Relaxed structures: Pnma Ca2Sn(100) on C2/c ZnSiO3(100)

1 cell of Ca2Sn(100) on 1 of ZnSiO3(100), with [010] along [001]; the film is strained by +4.8% and −4.4% in the plane and −0.9% along its normal. The learned potential PET-MAD placed the film on the substrate, for up to three pairs of terminations. DFT then relaxed up to 6 Å on each side of the interface, with the rest of the substrate held and the rest of the film rigid, and the same atoms of each slab alone.

The interface (24 Ca, 48 O, 16 Si, 12 Sn and 16 Zn atoms), relaxed in r2SCAN+rVV10:
116
Lattice="5.2836 0 0 0 9.1084 0 0 0 53.76" pbc="T T F"
Zn 5.172 0.915 6.57
O 0.855 2.437 6.901
Zn 0.038 6.565 6.902
O 3.457 6.562 6.862
O 3.376 0.818 7.046
O 1.326 5.003 7.148
O 0.697 8.326 7.102
O 4.047 4.088 7.188
Si 0.297 3.71 7.629
Si 2.955 5.248 7.601
Si 3.31 0.793 8.626
Si 0.705 8.4 8.741
O 4.833 0.364 9.194
O 2.956 5.303 9.242
O 2.199 8.814 9.206
O 0.362 3.775 9.266
O 0.28 6.927 9.299
O 2.929 2.171 9.391
Zn 1.35 2.385 10.399
Zn 3.999 3.555 10.402
Zn 1.368 5.464 10.44
Zn 3.976 6.663 10.371
O 5.099 2.204 11.518
O 2.351 3.783 11.534
O 4.993 5.326 11.534
O 2.457 6.904 11.518
O 3.324 0.255 11.705
O 0.682 8.853 11.705
Si 4.79 0.774 12.197
Si 2.149 8.335 12.197
Si 2.346 3.781 13.165
Si 4.987 5.328 13.165
O 3.812 4.299 13.658
O 1.171 4.809 13.658
O 4.785 0.771 13.829
O 2.037 2.35 13.845
O 4.679 6.758 13.845
O 2.143 8.337 13.829
Zn 3.119 0.946 14.948
Zn 0.477 2.155 14.948
Zn 3.119 6.954 14.948
Zn 0.477 8.162 14.948
O 1.452 0.771 16.068
O 4.2 2.35 16.051
O 1.559 6.758 16.051
O 4.094 8.337 16.068
O 2.425 4.299 16.238
O 5.067 4.809 16.238
Si 3.892 3.781 16.731
Si 1.25 5.328 16.731
Si 1.447 0.774 17.699
Si 4.089 8.335 17.699
O 2.913 0.255 18.192
O 0.272 8.853 18.192
O 1.129 2.197 18.388
O 3.889 3.768 18.359
O 1.245 5.314 18.361
O 3.772 6.905 18.372
Zn 4.863 5.507 19.439
Zn 4.849 2.378 19.494
Zn 2.216 3.574 19.491
Zn 2.217 6.717 19.466
O 3.212 5.275 20.544
O 0.654 6.922 20.532
O 3.296 2.229 20.608
O 0.545 3.732 20.642
O 1.566 0.259 20.833
O 4.212 8.916 20.82
Si 3.022 0.816 21.344
Si 0.384 8.33 21.288
Si 3.205 5.397 22.157
Si 0.511 3.779 22.262
O 1.959 4.45 22.721
O 4.682 4.931 22.742
O 2.887 6.842 22.744
O 0.364 8.209 22.905
O 3.009 0.853 22.968
O 0.114 2.458 23.074
Zn 3.804 8.248 23.808
Ca 1.103 6.348 24.09
Ca 1.163 0.849 24.308
Zn 3.828 2.606 24.433
Sn 1.889 3.429 26.151
Sn 4.429 8.028 26.244
Ca 4.465 4.987 26.809
Ca 4.444 1.546 27.862
Ca 1.814 7.339 28.001
Ca 1.896 3.666 29.381
Sn 1.891 0.67 30.029
Sn 4.534 5.221 29.969
Ca 4.532 8.21 30.68
Ca 4.535 2.585 31.827
Ca 1.894 6.09 32.091
Ca 1.894 0.466 33.239
Sn 4.535 8.01 33.883
Sn 1.894 3.454 33.952
Ca 4.537 5.022 34.595
Ca 4.534 1.538 35.746
Ca 1.891 7.143 36.007
Ca 1.892 3.659 37.155
Sn 4.534 5.221 37.806
Sn 1.891 0.67 37.866
Ca 4.532 8.21 38.517
Ca 4.535 2.585 39.664
Ca 1.894 6.09 39.928
Ca 1.894 0.466 41.076
Sn 4.535 8.01 41.72
Sn 1.894 3.454 41.789
Ca 4.537 5.019 42.356
Ca 4.54 1.533 43.604
Ca 1.896 7.141 43.961
Ca 1.895 3.71 44.955
Sn 4.537 5.151 45.471
Sn 1.891 0.716 46.078
Ca 4.531 7.954 46.566
Ca 4.53 2.518 47.193

The strained slab of Pnma Ca2Sn(100) alone (24 Ca and 12 Sn atoms), relaxed in r2SCAN+rVV10:
36
Lattice="5.2836 0 0 0 9.1084 0 0 0 35.84" pbc="T T F"
Ca 1.899 6.136 6.605
Ca 1.897 0.672 7.201
Sn 4.54 7.909 7.721
Sn 1.9 3.484 8.287
Ca 4.541 4.917 8.827
Ca 4.541 1.467 9.823
Ca 1.9 7.102 10.195
Ca 1.9 3.601 11.41
Sn 4.542 5.169 12.012
Sn 1.898 0.617 12.072
Ca 4.54 8.157 12.723
Ca 4.543 2.533 13.87
Ca 1.902 6.037 14.134
Ca 1.902 0.413 15.282
Sn 4.543 7.957 15.926
Sn 1.902 3.402 15.995
Ca 4.545 4.97 16.638
Ca 4.542 1.486 17.789
Ca 1.899 7.09 18.05
Ca 1.899 3.606 19.198
Sn 4.542 5.169 19.849
Sn 1.898 0.617 19.909
Ca 4.54 8.157 20.56
Ca 4.543 2.533 21.707
Ca 1.902 6.037 21.971
Ca 1.902 0.413 23.119
Sn 1.902 3.402 23.832
Sn 4.543 7.957 23.763
Ca 4.545 4.967 24.398
Ca 4.547 1.481 25.647
Ca 1.904 7.088 26.003
Ca 1.902 3.658 26.998
Sn 4.545 5.098 27.514
Sn 1.898 0.663 28.121
Ca 4.538 7.901 28.609
Ca 4.538 2.466 29.236
